Relaxed structures from a DFT study of F at the Σ7 (321)[-111] symmetric tilt grain boundary in fcc Rh

They can include metastable forms and reference structures, such as a clean host or a free molecule. Learned potentials proposed many of the starting structures, and made any amorphous part.

A periodic cell (1 F and 143 Rh atoms), relaxed in r2SCAN with the first 24 atoms held:
144
Lattice="8.7772 -4.1051 0 2.1943 8.2103 0 0 0 24.8754" pbc="T T T"
Rh 4.859 -0.434 0.525
Rh 2.664 3.671 0.525
Rh 9.247 3.671 0.525
Rh 2.851 1.184 0.847
Rh 9.433 1.184 0.847
Rh 7.239 5.289 0.847
Rh 9.316 -1.677 1.377
Rh 7.122 2.428 1.377
Rh 4.928 6.534 1.377
Rh 0.515 -0.152 1.903
Rh 7.097 -0.152 1.903
Rh 4.903 3.953 1.903
Rh 3.806 -0.152 22.973
Rh 1.611 3.953 22.973
Rh 8.194 3.953 22.973
Rh 6.025 -1.676 23.498
Rh 3.831 2.429 23.498
Rh 10.413 2.429 23.498
Rh 8.336 -2.921 24.029
Rh 6.142 1.184 24.029
Rh 3.947 5.289 24.029
Rh 1.568 -0.434 24.351
Rh 8.15 -0.434 24.351
Rh 5.956 3.671 24.351
Rh 7.14 -2.766 2.423
Rh 4.945 1.339 2.423
Rh 2.751 5.442 2.423
Rh 4.935 -1.322 2.95
Rh 2.739 2.781 2.948
Rh 9.322 2.782 2.946
Rh 9.32 0.148 3.405
Rh 2.739 0.151 3.409
Rh 7.126 4.256 3.407
Rh 0.555 1.619 3.942
Rh 7.138 1.623 3.935
Rh 4.945 5.729 3.939
Rh 7.143 -1.014 4.446
Rh 4.948 3.091 4.446
Rh 2.755 7.197 4.439
Rh 4.95 0.452 4.969
Rh 2.759 4.555 4.964
Rh 9.338 4.553 4.963
Rh 4.952 -2.195 5.471
Rh 2.76 1.919 5.479
Rh 9.342 1.908 5.464
Rh 9.334 -0.721 5.947
Rh 7.14 3.381 5.948
Rh 2.752 -0.721 5.95
Rh 0.569 0.76 6.486
Rh 7.152 0.757 6.488
Rh 4.96 4.865 6.494
Rh 7.143 -1.876 6.973
Rh 4.964 2.233 6.983
Rh 2.756 6.34 6.968
Rh 4.951 -0.416 7.475
Rh 2.763 3.688 7.471
Rh 9.337 3.689 7.467
Rh 2.76 1.05 8.007
Rh 9.346 1.054 7.994
Rh 7.151 5.146 8.004
Rh 9.347 -1.585 8.493
Rh 7.148 2.513 8.511
Rh 4.947 6.622 8.509
Rh 0.583 -0.124 9.04
Rh 7.166 -0.121 9.046
Rh 4.982 3.992 9.059
Rh 7.18 -2.766 9.491
Rh 4.971 1.358 9.497
Rh 2.771 5.473 9.483
Rh 4.954 -1.311 9.996
Rh 2.759 2.817 10.015
Rh 9.332 2.794 9.971
Rh 2.792 0.175 10.534
Rh 9.392 0.203 10.535
Rh 7.215 4.292 10.582
Rh 0.594 1.737 11.02
Rh 4.968 5.822 11.041
Rh 7.145 1.705 11.063
Rh 7.005 -1.244 11.61
Rh 4.785 2.891 11.631
Rh 5.037 0.415 11.911
Rh 9.583 4.499 11.926
Rh 2.861 4.626 11.885
F 2.287 6.817 12.072
Rh 1.619 0.328 12.871
Rh 8.288 0.421 12.942
Rh 6.08 4.531 12.948
Rh 1.531 2.89 13.227
Rh 3.712 -1.188 13.29
Rh 8.11 2.935 13.281
Rh 6.033 -2.492 13.788
Rh 3.777 1.597 13.793
Rh 1.62 5.699 13.915
Rh 6.039 0.113 14.327
Rh 3.844 4.222 14.316
Rh 10.408 4.234 14.401
Rh 8.215 -1.364 14.827
Rh 5.981 2.735 14.836
Rh 3.81 6.857 14.868
Rh 1.622 1.296 15.359
Rh 8.197 1.303 15.376
Rh 6.014 5.406 15.371
Rh 3.825 -0.168 15.845
Rh 1.63 3.941 15.837
Rh 8.202 3.935 15.854
Rh 6.017 -1.641 16.348
Rh 3.811 2.462 16.355
Rh 10.396 2.47 16.401
Rh 8.204 -3.094 16.893
Rh 6.01 1.003 16.868
Rh 3.82 5.106 16.875
Rh 1.623 -0.451 17.404
Rh 8.207 -0.456 17.394
Rh 6.005 3.647 17.392
Rh 1.623 2.19 17.888
Rh 8.203 2.189 17.904
Rh 6.014 6.295 17.896
Rh 3.824 0.722 18.384
Rh 1.634 4.823 18.391
Rh 8.213 4.829 18.386
Rh 6.013 -0.757 18.911
Rh 3.818 3.344 18.917
Rh 10.401 3.35 18.928
Rh 8.217 -2.223 19.407
Rh 6.021 1.878 19.403
Rh 3.831 5.983 19.405
Rh 1.635 0.417 19.915
Rh 8.217 0.42 19.908
Rh 6.024 4.524 19.904
Rh 3.832 -1.038 20.43
Rh 1.635 3.063 20.426
Rh 8.218 3.069 20.433
Rh 6.023 -2.5 20.937
Rh 3.828 1.602 20.938
Rh 1.635 5.708 20.937
Rh 6.014 0.132 21.462
Rh 3.82 4.235 21.462
Rh 10.403 4.24 21.47
Rh 8.212 -1.337 21.929
Rh 6.017 2.766 21.928
Rh 3.823 6.87 21.929
Rh 8.228 1.326 22.446
Rh 6.033 5.431 22.446
Rh 1.645 1.327 22.451

A periodic cell (1 F and 143 Rh atoms), relaxed in r2SCAN with the first 24 atoms held:
144
Lattice="8.7772 -4.1051 0 2.1943 8.2103 0 0 0 24.8754" pbc="T T T"
Rh 4.859 -0.434 0.525
Rh 2.664 3.671 0.525
Rh 9.247 3.671 0.525
Rh 2.851 1.184 0.847
Rh 9.433 1.184 0.847
Rh 7.239 5.289 0.847
Rh 9.316 -1.677 1.377
Rh 7.122 2.428 1.377
Rh 4.928 6.534 1.377
Rh 0.515 -0.152 1.903
Rh 7.097 -0.152 1.903
Rh 4.903 3.953 1.903
Rh 3.806 -0.152 22.973
Rh 1.611 3.953 22.973
Rh 8.194 3.953 22.973
Rh 6.025 -1.676 23.498
Rh 3.831 2.429 23.498
Rh 10.413 2.429 23.498
Rh 8.336 -2.921 24.029
Rh 6.142 1.184 24.029
Rh 3.947 5.289 24.029
Rh 1.568 -0.434 24.351
Rh 8.15 -0.434 24.351
Rh 5.956 3.671 24.351
Rh 7.134 -2.774 2.427
Rh 4.94 1.333 2.428
Rh 2.746 5.44 2.421
Rh 4.926 -1.33 2.948
Rh 2.732 2.776 2.948
Rh 9.318 2.777 2.947
Rh 2.729 0.141 3.414
Rh 9.311 0.143 3.407
Rh 7.119 4.248 3.409
Rh 0.546 1.613 3.941
Rh 7.129 1.617 3.937
Rh 4.934 5.718 3.932
Rh 7.129 -1.024 4.442
Rh 4.937 3.082 4.445
Rh 2.741 7.182 4.457
Rh 4.937 0.438 4.97
Rh 2.743 4.544 4.962
Rh 9.323 4.543 4.971
Rh 4.933 -2.206 5.473
Rh 2.744 1.897 5.469
Rh 9.324 1.898 5.468
Rh 9.316 -0.734 5.947
Rh 2.733 -0.734 5.958
Rh 7.123 3.369 5.957
Rh 0.551 0.742 6.49
Rh 7.131 0.748 6.487
Rh 4.939 4.855 6.493
Rh 7.123 -1.893 6.971
Rh 4.934 2.222 6.975
Rh 2.733 6.323 6.984
Rh 4.933 -0.434 7.479
Rh 2.734 3.684 7.464
Rh 9.319 3.669 7.482
Rh 2.736 1.046 8.018
Rh 9.316 1.032 7.998
Rh 7.127 5.133 8.002
Rh 9.307 -1.602 8.487
Rh 7.13 2.498 8.512
Rh 4.922 6.601 8.516
Rh 7.119 -0.149 9.033
Rh 4.937 3.982 9.045
Rh 0.555 -0.134 9.068
Rh 7.138 -2.776 9.494
Rh 4.944 1.32 9.483
Rh 2.738 5.449 9.511
Rh 2.72 2.773 9.943
Rh 4.911 -1.339 10.034
Rh 9.339 2.762 10.032
Rh 2.769 0.161 10.543
Rh 9.302 0.158 10.51
Rh 7.172 4.269 10.556
Rh 0.559 1.709 11.049
Rh 7.121 1.694 11.07
Rh 4.92 5.788 11.072
Rh 7.009 -1.198 11.611
Rh 4.923 2.925 11.568
Rh 2.59 6.84 11.708
Rh 5.012 0.434 11.914
F 2.921 3.81 11.851
Rh 9.44 4.523 11.911
Rh 1.705 0.437 12.918
Rh 8.319 0.439 12.947
Rh 6.109 4.55 12.97
Rh 3.729 -1.181 13.279
Rh 8.125 2.927 13.289
Rh 1.587 3.017 13.321
Rh 6.054 -2.437 13.812
Rh 3.851 1.652 13.836
Rh 1.683 5.742 13.794
Rh 6.068 0.148 14.331
Rh 10.457 4.247 14.327
Rh 3.872 4.259 14.389
Rh 8.255 -1.337 14.827
Rh 3.836 6.878 14.839
Rh 6.032 2.772 14.858
Rh 1.654 1.323 15.362
Rh 8.242 1.326 15.377
Rh 6.046 5.436 15.386
Rh 8.241 3.962 15.842
Rh 3.853 -0.149 15.851
Rh 1.663 3.967 15.855
Rh 6.044 -1.614 16.366
Rh 3.844 2.486 16.379
Rh 10.423 2.489 16.36
Rh 8.231 -3.079 16.865
Rh 6.037 1.021 16.873
Rh 3.843 5.134 16.884
Rh 1.645 -0.431 17.389
Rh 8.23 -0.438 17.394
Rh 6.034 3.669 17.402
Rh 1.643 2.205 17.901
Rh 8.227 2.208 17.899
Rh 6.032 6.318 17.906
Rh 3.848 0.74 18.387
Rh 1.653 4.843 18.385
Rh 8.237 4.845 18.382
Rh 6.033 -0.743 18.92
Rh 3.836 3.363 18.926
Rh 10.42 3.361 18.912
Rh 8.234 -2.214 19.403
Rh 6.041 1.892 19.406
Rh 3.846 5.998 19.402
Rh 1.649 0.432 19.906
Rh 8.234 0.432 19.905
Rh 6.04 4.537 19.909
Rh 3.843 -1.028 20.435
Rh 1.649 3.078 20.432
Rh 8.234 3.078 20.43
Rh 6.034 -2.494 20.937
Rh 3.841 1.611 20.939
Rh 1.647 5.719 20.936
Rh 6.024 0.138 21.465
Rh 3.83 4.246 21.467
Rh 10.411 4.244 21.463
Rh 8.22 -1.331 21.927
Rh 6.026 2.772 21.928
Rh 3.83 6.88 21.929
Rh 1.649 1.331 22.447
Rh 8.233 1.331 22.447
Rh 6.038 5.436 22.45

A periodic cell (1 F and 143 Rh atoms), relaxed in r2SCAN with the first 24 atoms held:
144
Lattice="8.7772 -4.1051 0 2.1943 8.2103 0 0 0 24.8754" pbc="T T T"
Rh 4.859 -0.434 0.525
Rh 2.664 3.671 0.525
Rh 9.247 3.671 0.525
Rh 2.851 1.184 0.847
Rh 9.433 1.184 0.847
Rh 7.239 5.289 0.847
Rh 9.316 -1.677 1.377
Rh 7.122 2.428 1.377
Rh 4.928 6.534 1.377
Rh 0.515 -0.152 1.903
Rh 7.097 -0.152 1.903
Rh 4.903 3.953 1.903
Rh 3.806 -0.152 22.973
Rh 1.611 3.953 22.973
Rh 8.194 3.953 22.973
Rh 6.025 -1.676 23.498
Rh 3.831 2.429 23.498
Rh 10.413 2.429 23.498
Rh 8.336 -2.921 24.029
Rh 6.142 1.184 24.029
Rh 3.947 5.289 24.029
Rh 1.568 -0.434 24.351
Rh 8.15 -0.434 24.351
Rh 5.956 3.671 24.351
Rh 7.137 -2.774 2.424
Rh 4.941 1.332 2.425
Rh 2.748 5.436 2.426
Rh 4.93 -1.332 2.948
Rh 2.737 2.774 2.949
Rh 9.318 2.771 2.945
Rh 2.733 0.139 3.409
Rh 9.317 0.134 3.416
Rh 7.121 4.242 3.405
Rh 0.551 1.609 3.934
Rh 7.133 1.609 3.934
Rh 4.94 5.715 3.937
Rh 7.134 -1.033 4.442
Rh 4.942 3.075 4.444
Rh 2.748 7.181 4.441
Rh 4.944 0.429 4.967
Rh 2.751 4.541 4.975
Rh 9.332 4.536 4.966
Rh 4.944 -2.219 5.466
Rh 2.751 1.889 5.468
Rh 9.332 1.889 5.464
Rh 9.327 -0.747 5.95
Rh 7.13 3.356 5.947
Rh 2.743 -0.745 5.951
Rh 0.557 0.735 6.493
Rh 7.142 0.73 6.487
Rh 4.953 4.838 6.494
Rh 7.136 -1.905 6.973
Rh 4.94 2.2 6.973
Rh 2.745 6.309 6.969
Rh 4.939 -0.448 7.473
Rh 2.746 3.659 7.476
Rh 9.33 3.663 7.465
Rh 2.736 1.018 8.008
Rh 9.333 1.014 7.992
Rh 7.119 5.109 7.998
Rh 9.321 -1.633 8.517
Rh 7.142 2.481 8.499
Rh 4.945 6.593 8.504
Rh 7.163 -0.157 9.03
Rh 0.567 -0.135 9.043
Rh 4.952 3.948 9.044
Rh 7.144 -2.796 9.473
Rh 4.955 1.316 9.493
Rh 2.767 5.431 9.478
Rh 4.951 -1.35 10.009
Rh 2.74 2.759 9.995
Rh 9.343 2.755 10.008
Rh 2.794 0.134 10.527
Rh 9.369 0.15 10.535
Rh 7.189 4.253 10.559
Rh 7.146 1.682 11.045
Rh 4.961 5.781 11.053
Rh 7.048 -1.192 11.568
Rh 4.825 2.889 11.602
Rh 2.654 7.003 11.573
F 0.637 2.045 11.693
Rh 5.061 0.407 11.915
Rh 2.842 4.521 11.891
Rh 9.507 4.539 11.881
Rh 1.676 0.455 12.9
Rh 8.283 0.462 12.957
Rh 6.096 4.55 12.959
Rh 3.712 -1.158 13.282
Rh 8.135 2.977 13.262
Rh 1.593 3.058 13.44
Rh 6.055 -2.43 13.781
Rh 3.841 1.658 13.799
Rh 1.659 5.792 13.798
Rh 6.054 0.153 14.343
Rh 3.859 4.261 14.331
Rh 10.438 4.264 14.348
Rh 3.826 6.911 14.845
Rh 8.209 -1.318 14.869
Rh 6.021 2.782 14.851
Rh 1.638 1.323 15.383
Rh 8.225 1.351 15.366
Rh 6.034 5.448 15.371
Rh 3.839 -0.136 15.848
Rh 8.226 3.973 15.843
Rh 1.646 3.967 15.874
Rh 6.028 -1.606 16.368
Rh 3.836 2.493 16.367
Rh 10.416 2.498 16.374
Rh 8.217 -3.073 16.878
Rh 6.028 1.034 16.873
Rh 3.833 5.143 16.867
Rh 1.635 -0.431 17.403
Rh 8.218 -0.424 17.406
Rh 6.023 3.679 17.394
Rh 1.638 2.214 17.907
Rh 8.22 2.218 17.9
Rh 6.025 6.32 17.9
Rh 3.843 0.744 18.386
Rh 1.648 4.853 18.389
Rh 8.227 4.85 18.384
Rh 6.024 -0.737 18.92
Rh 3.831 3.368 18.921
Rh 10.412 3.368 18.924
Rh 8.225 -2.207 19.409
Rh 6.034 1.9 19.405
Rh 3.838 6.001 19.408
Rh 1.645 0.437 19.908
Rh 8.229 0.44 19.909
Rh 6.033 4.542 19.907
Rh 3.838 -1.023 20.433
Rh 1.644 3.083 20.431
Rh 8.227 3.082 20.434
Rh 6.029 -2.489 20.938
Rh 3.836 1.616 20.938
Rh 1.643 5.724 20.947
Rh 6.02 0.143 21.464
Rh 3.825 4.248 21.466
Rh 10.408 4.249 21.466
Rh 8.217 -1.328 21.929
Rh 6.023 2.776 21.928
Rh 3.829 6.881 21.929
Rh 1.648 1.333 22.449
Rh 6.037 5.438 22.449
Rh 8.23 1.333 22.451

A periodic cell (1 F and 143 Rh atoms), relaxed in r2SCAN with the first 24 atoms held:
144
Lattice="8.7772 -4.1051 0 2.1943 8.2103 0 0 0 24.8754" pbc="T T T"
Rh 4.859 -0.434 0.525
Rh 2.664 3.671 0.525
Rh 9.247 3.671 0.525
Rh 2.851 1.184 0.847
Rh 9.433 1.184 0.847
Rh 7.239 5.289 0.847
Rh 9.316 -1.677 1.377
Rh 7.122 2.428 1.377
Rh 4.928 6.534 1.377
Rh 0.515 -0.152 1.903
Rh 7.097 -0.152 1.903
Rh 4.903 3.953 1.903
Rh 3.806 -0.152 22.973
Rh 1.611 3.953 22.973
Rh 8.194 3.953 22.973
Rh 6.025 -1.676 23.498
Rh 3.831 2.429 23.498
Rh 10.413 2.429 23.498
Rh 8.336 -2.921 24.029
Rh 6.142 1.184 24.029
Rh 3.947 5.289 24.029
Rh 1.568 -0.434 24.351
Rh 8.15 -0.434 24.351
Rh 5.956 3.671 24.351
Rh 7.136 -2.77 2.423
Rh 4.941 1.336 2.425
Rh 2.747 5.436 2.437
Rh 4.93 -1.328 2.947
Rh 2.733 2.776 2.947
Rh 9.315 2.777 2.946
Rh 2.732 0.146 3.407
Rh 9.31 0.142 3.407
Rh 7.12 4.25 3.409
Rh 0.55 1.62 3.939
Rh 7.13 1.617 3.936
Rh 4.942 5.733 3.946
Rh 7.133 -1.022 4.442
Rh 4.939 3.086 4.443
Rh 2.746 7.194 4.44
Rh 4.939 0.444 4.967
Rh 2.747 4.547 4.961
Rh 9.333 4.544 4.964
Rh 4.95 -2.204 5.472
Rh 2.745 1.904 5.476
Rh 9.33 1.898 5.466
Rh 2.737 -0.736 5.957
Rh 9.322 -0.737 5.956
Rh 7.128 3.368 5.952
Rh 7.136 0.744 6.489
Rh 0.559 0.753 6.489
Rh 4.94 4.849 6.493
Rh 7.122 -1.894 6.976
Rh 4.921 2.226 6.98
Rh 2.739 6.324 6.971
Rh 4.929 -0.426 7.474
Rh 2.734 3.673 7.499
Rh 9.326 3.677 7.471
Rh 2.746 1.048 7.998
Rh 9.332 1.027 7.994
Rh 7.125 5.135 7.996
Rh 9.334 -1.594 8.514
Rh 7.134 2.498 8.503
Rh 4.93 6.601 8.495
Rh 0.572 -0.105 9.039
Rh 7.143 -0.138 9.031
Rh 4.927 3.967 9.026
Rh 7.136 -2.762 9.487
Rh 4.99 1.326 9.473
Rh 2.741 5.426 9.476
Rh 4.935 -1.336 10.009
Rh 9.329 2.792 10.006
Rh 2.801 0.124 10.547
Rh 9.33 0.201 10.524
Rh 7.17 4.268 10.534
F 2.727 2.287 10.692
Rh 4.92 5.798 11.037
Rh 0.545 1.734 11.076
Rh 7.142 1.705 11.07
Rh 4.769 2.951 11.539
Rh 7.012 -1.176 11.593
Rh 2.62 7.003 11.601
Rh 5.029 0.45 11.905
Rh 2.757 4.518 11.852
Rh 9.433 4.555 11.903
Rh 6.104 4.508 12.926
Rh 1.704 0.424 12.958
Rh 8.304 0.427 12.96
Rh 3.731 -1.201 13.263
Rh 1.537 2.937 13.333
Rh 8.136 2.929 13.278
Rh 6.042 -2.45 13.81
Rh 3.844 1.65 13.819
Rh 1.665 5.75 13.809
Rh 6.061 0.137 14.33
Rh 3.864 4.235 14.313
Rh 10.449 4.238 14.335
Rh 6.029 2.761 14.848
Rh 8.215 -1.346 14.867
Rh 3.837 6.861 14.857
Rh 1.652 1.312 15.383
Rh 8.238 1.321 15.378
Rh 6.039 5.416 15.363
Rh 3.848 -0.159 15.841
Rh 8.237 3.952 15.843
Rh 1.653 3.951 15.859
Rh 6.031 -1.626 16.368
Rh 3.841 2.48 16.368
Rh 10.422 2.48 16.369
Rh 8.223 -3.092 16.876
Rh 6.031 1.015 16.869
Rh 3.837 5.119 16.871
Rh 1.64 -0.447 17.4
Rh 8.221 -0.445 17.403
Rh 6.028 3.661 17.395
Rh 1.641 2.199 17.905
Rh 8.223 2.202 17.9
Rh 6.027 6.305 17.896
Rh 3.844 0.731 18.383
Rh 1.649 4.837 18.387
Rh 8.23 4.837 18.385
Rh 6.026 -0.749 18.92
Rh 3.833 3.356 18.921
Rh 10.415 3.357 18.924
Rh 8.23 -2.218 19.406
Rh 6.036 1.888 19.404
Rh 3.841 5.99 19.406
Rh 1.648 0.427 19.908
Rh 8.231 0.429 19.908
Rh 6.036 4.532 19.905
Rh 3.841 -1.032 20.43
Rh 1.646 3.074 20.434
Rh 8.229 3.074 20.432
Rh 6.031 -2.497 20.938
Rh 3.838 1.608 20.937
Rh 1.643 5.714 20.94
Rh 6.021 0.137 21.464
Rh 3.828 4.241 21.465
Rh 10.41 4.242 21.465
Rh 8.218 -1.334 21.928
Rh 6.024 2.771 21.928
Rh 3.83 6.876 21.927
Rh 1.649 1.329 22.449
Rh 8.231 1.33 22.449
Rh 6.037 5.435 22.448

A periodic cell (1 F and 144 Rh atoms), relaxed in r2SCAN with the first 24 atoms held:
145
Lattice="8.7772 -4.1051 0 2.1943 8.2103 0 0 0 24.8754" pbc="T T T"
Rh 4.859 -0.434 0.525
Rh 2.664 3.671 0.525
Rh 9.247 3.671 0.525
Rh 2.851 1.184 0.847
Rh 9.433 1.184 0.847
Rh 7.239 5.289 0.847
Rh 9.316 -1.677 1.377
Rh 7.122 2.428 1.377
Rh 4.928 6.534 1.377
Rh 0.515 -0.152 1.903
Rh 7.097 -0.152 1.903
Rh 4.903 3.953 1.903
Rh 3.806 -0.152 22.973
Rh 1.611 3.953 22.973
Rh 8.194 3.953 22.973
Rh 6.025 -1.676 23.498
Rh 3.831 2.429 23.498
Rh 10.413 2.429 23.498
Rh 8.336 -2.921 24.029
Rh 6.142 1.184 24.029
Rh 3.947 5.289 24.029
Rh 1.568 -0.434 24.351
Rh 8.15 -0.434 24.351
Rh 5.956 3.671 24.351
Rh 7.131 -2.772 2.416
Rh 4.937 1.332 2.414
Rh 2.743 5.438 2.412
Rh 4.921 -1.331 2.94
Rh 2.726 2.771 2.936
Rh 9.308 2.773 2.937
Rh 2.724 0.139 3.399
Rh 9.304 0.14 3.393
Rh 7.112 4.247 3.4
Rh 0.537 1.614 3.923
Rh 7.12 1.614 3.926
Rh 4.926 5.718 3.925
Rh 7.12 -1.026 4.432
Rh 4.927 3.077 4.428
Rh 2.732 7.182 4.426
Rh 2.73 4.53 4.939
Rh 9.312 4.54 4.948
Rh 4.926 0.437 4.952
Rh 9.311 1.891 5.446
Rh 4.923 -2.209 5.453
Rh 2.731 1.893 5.45
Rh 2.719 -0.742 5.936
Rh 9.301 -0.743 5.93
Rh 7.106 3.366 5.939
Rh 0.534 0.737 6.457
Rh 7.115 0.742 6.469
Rh 4.915 4.844 6.467
Rh 2.712 6.308 6.934
Rh 7.103 -1.894 6.955
Rh 4.912 2.214 6.955
Rh 2.714 3.671 7.45
Rh 9.296 3.664 7.446
Rh 4.907 -0.43 7.453
Rh 2.721 1.031 7.97
Rh 9.298 1.025 7.963
Rh 7.094 5.134 7.971
Rh 9.293 -1.612 8.463
Rh 7.102 2.491 8.485
Rh 4.901 6.589 8.476
Rh 0.527 -0.158 8.963
Rh 7.113 -0.136 9.016
Rh 4.914 3.966 9.011
Rh 7.088 -2.788 9.459
Rh 4.913 1.342 9.473
Rh 2.72 5.437 9.464
Rh 4.885 -1.322 9.976
Rh 2.7 2.778 10.001
Rh 9.292 2.758 9.992
Rh 2.74 0.145 10.497
Rh 9.33 0.155 10.487
Rh 7.117 4.257 10.507
Rh 0.535 1.516 10.894
Rh 7.103 1.684 11.046
Rh 4.942 5.789 11.065
Rh 6.85 -1.176 11.557
Rh 4.805 2.961 11.569
Rh 2.627 7.066 11.582
Rh 4.947 0.465 11.889
Rh 9.325 4.504 11.883
Rh 2.799 4.566 11.874
F 8.693 -1.66 12.741
Rh 8.343 0.529 12.928
Rh 1.812 0.459 12.957
Rh 6.145 4.534 12.967
Rh 3.78 -1.191 13.309
Rh 8.143 2.925 13.333
Rh 1.817 3.06 13.521
Rh 1.712 5.788 13.835
Rh 6.059 -2.439 13.86
Rh 3.932 1.662 13.87
Rh 6.111 0.152 14.319
Rh 3.917 4.276 14.335
Rh 10.489 4.241 14.35
Rh 6.075 2.782 14.897
Rh 3.882 6.887 14.875
Rh 8.265 -1.309 14.996
Rh 1.688 1.293 15.423
Rh 8.279 1.334 15.41
Rh 6.085 5.434 15.414
Rh 3.898 -0.148 15.871
Rh 1.701 3.977 15.94
Rh 8.277 3.967 15.87
Rh 6.076 -1.605 16.406
Rh 3.882 2.489 16.406
Rh 10.465 2.498 16.402
Rh 8.267 -3.092 16.907
Rh 6.067 1.025 16.892
Rh 3.883 5.133 16.9
Rh 1.681 -0.449 17.435
Rh 8.257 -0.43 17.439
Rh 6.064 3.669 17.425
Rh 1.675 2.204 17.937
Rh 8.253 2.212 17.925
Rh 6.067 6.313 17.924
Rh 3.876 0.737 18.405
Rh 1.679 4.85 18.416
Rh 8.261 4.844 18.406
Rh 6.057 -0.739 18.946
Rh 3.861 3.365 18.944
Rh 10.443 3.364 18.946
Rh 8.254 -2.213 19.43
Rh 6.061 1.894 19.422
Rh 3.865 5.995 19.429
Rh 1.67 0.432 19.927
Rh 8.252 0.438 19.935
Rh 6.057 4.539 19.926
Rh 3.859 -1.026 20.445
Rh 1.666 3.08 20.45
Rh 8.248 3.079 20.445
Rh 6.046 -2.492 20.951
Rh 3.854 1.612 20.95
Rh 1.657 5.718 20.962
Rh 6.035 0.143 21.478
Rh 3.84 4.246 21.479
Rh 10.423 4.245 21.478
Rh 8.228 -1.33 21.936
Rh 6.034 2.775 21.934
Rh 3.84 6.879 21.937
Rh 1.656 1.332 22.46
Rh 8.238 1.338 22.468
Rh 6.045 5.44 22.461

A periodic cell (1 F and 143 Rh atoms), relaxed in r2SCAN with the first 24 atoms held:
144
Lattice="8.7772 -4.1051 0 2.1943 8.2103 0 0 0 24.8754" pbc="T T T"
Rh 4.859 -0.434 0.525
Rh 2.664 3.671 0.525
Rh 9.247 3.671 0.525
Rh 2.851 1.184 0.847
Rh 9.433 1.184 0.847
Rh 7.239 5.289 0.847
Rh 9.316 -1.677 1.377
Rh 7.122 2.428 1.377
Rh 4.928 6.534 1.377
Rh 0.515 -0.152 1.903
Rh 7.097 -0.152 1.903
Rh 4.903 3.953 1.903
Rh 3.806 -0.152 22.973
Rh 1.611 3.953 22.973
Rh 8.194 3.953 22.973
Rh 6.025 -1.676 23.498
Rh 3.831 2.429 23.498
Rh 10.413 2.429 23.498
Rh 8.336 -2.921 24.029
Rh 6.142 1.184 24.029
Rh 3.947 5.289 24.029
Rh 1.568 -0.434 24.351
Rh 8.15 -0.434 24.351
Rh 5.956 3.671 24.351
Rh 7.136 -2.77 2.422
Rh 4.942 1.334 2.425
Rh 2.75 5.442 2.423
Rh 4.93 -1.33 2.947
Rh 2.734 2.778 2.947
Rh 9.317 2.774 2.953
Rh 2.733 0.143 3.408
Rh 9.314 0.143 3.405
Rh 7.12 4.246 3.409
Rh 0.549 1.619 3.931
Rh 7.13 1.614 3.937
Rh 4.938 5.721 3.938
Rh 7.136 -1.024 4.447
Rh 4.939 3.08 4.444
Rh 2.747 7.195 4.446
Rh 4.943 0.435 4.967
Rh 2.748 4.546 4.964
Rh 9.328 4.549 4.965
Rh 4.943 -2.21 5.467
Rh 2.746 1.899 5.465
Rh 9.33 1.902 5.462
Rh 2.75 -0.738 5.953
Rh 9.32 -0.734 5.952
Rh 7.127 3.364 5.954
Rh 0.55 0.746 6.48
Rh 7.142 0.739 6.493
Rh 4.944 4.846 6.489
Rh 7.127 -1.884 6.984
Rh 4.937 2.212 6.973
Rh 2.738 6.323 6.964
Rh 4.929 -0.436 7.483
Rh 2.728 3.671 7.474
Rh 9.324 3.674 7.473
Rh 2.733 1.034 7.991
Rh 9.33 1.013 7.995
Rh 7.135 5.13 8.001
Rh 9.321 -1.584 8.519
Rh 7.144 2.481 8.51
Rh 4.945 6.606 8.497
Rh 0.568 -0.118 9.012
Rh 4.954 3.967 9.038
Rh 7.141 -0.139 9.052
Rh 2.793 5.445 9.45
Rh 7.154 -2.784 9.511
Rh 4.935 1.342 9.491
Rh 4.921 -1.326 10.017
Rh 2.716 2.792 9.98
Rh 9.351 2.764 9.989
Rh 2.765 0.172 10.534
Rh 7.165 4.268 10.542
Rh 0.546 1.718 11.044
F 9.355 0.769 11.084
Rh 7.055 1.714 11.085
Rh 4.946 5.776 11.075
Rh 2.678 7.068 11.536
Rh 6.953 -1.237 11.636
Rh 4.769 2.94 11.613
Rh 2.739 4.549 11.839
Rh 4.995 0.44 11.912
Rh 9.411 4.511 11.924
Rh 8.284 0.398 12.934
Rh 1.718 0.457 12.958
Rh 6.117 4.536 12.958
Rh 3.728 -1.185 13.288
Rh 1.565 2.944 13.312
Rh 8.103 2.902 13.286
Rh 6.04 -2.453 13.832
Rh 3.842 1.66 13.83
Rh 1.662 5.768 13.829
Rh 6.069 0.137 14.329
Rh 10.453 4.246 14.341
Rh 3.855 4.255 14.296
Rh 8.225 -1.346 14.863
Rh 6.022 2.767 14.861
Rh 3.83 6.875 14.852
Rh 1.65 1.317 15.394
Rh 8.233 1.319 15.372
Rh 6.037 5.428 15.381
Rh 3.847 -0.15 15.846
Rh 1.652 3.959 15.854
Rh 8.233 3.953 15.852
Rh 6.032 -1.621 16.375
Rh 3.838 2.489 16.369
Rh 10.417 2.487 16.375
Rh 8.223 -3.086 16.879
Rh 6.029 1.017 16.872
Rh 3.837 5.123 16.867
Rh 1.637 -0.443 17.404
Rh 8.222 -0.442 17.4
Rh 6.026 3.663 17.401
Rh 1.639 2.206 17.906
Rh 8.221 2.199 17.898
Rh 6.028 6.308 17.902
Rh 3.842 0.736 18.384
Rh 1.649 4.84 18.388
Rh 8.231 4.838 18.387
Rh 6.026 -0.746 18.923
Rh 3.833 3.36 18.922
Rh 10.415 3.357 18.924
Rh 8.229 -2.216 19.41
Rh 6.036 1.889 19.405
Rh 3.841 5.994 19.405
Rh 1.646 0.43 19.91
Rh 8.23 0.429 19.909
Rh 6.035 4.535 19.909
Rh 3.84 -1.029 20.432
Rh 1.646 3.076 20.434
Rh 8.228 3.075 20.433
Rh 6.03 -2.495 20.939
Rh 3.837 1.61 20.938
Rh 1.643 5.715 20.941
Rh 6.021 0.138 21.465
Rh 3.826 4.243 21.466
Rh 10.409 4.243 21.466
Rh 8.218 -1.333 21.929
Rh 6.022 2.772 21.928
Rh 3.829 6.877 21.928
Rh 1.649 1.33 22.449
Rh 6.037 5.436 22.45
Rh 8.231 1.33 22.45
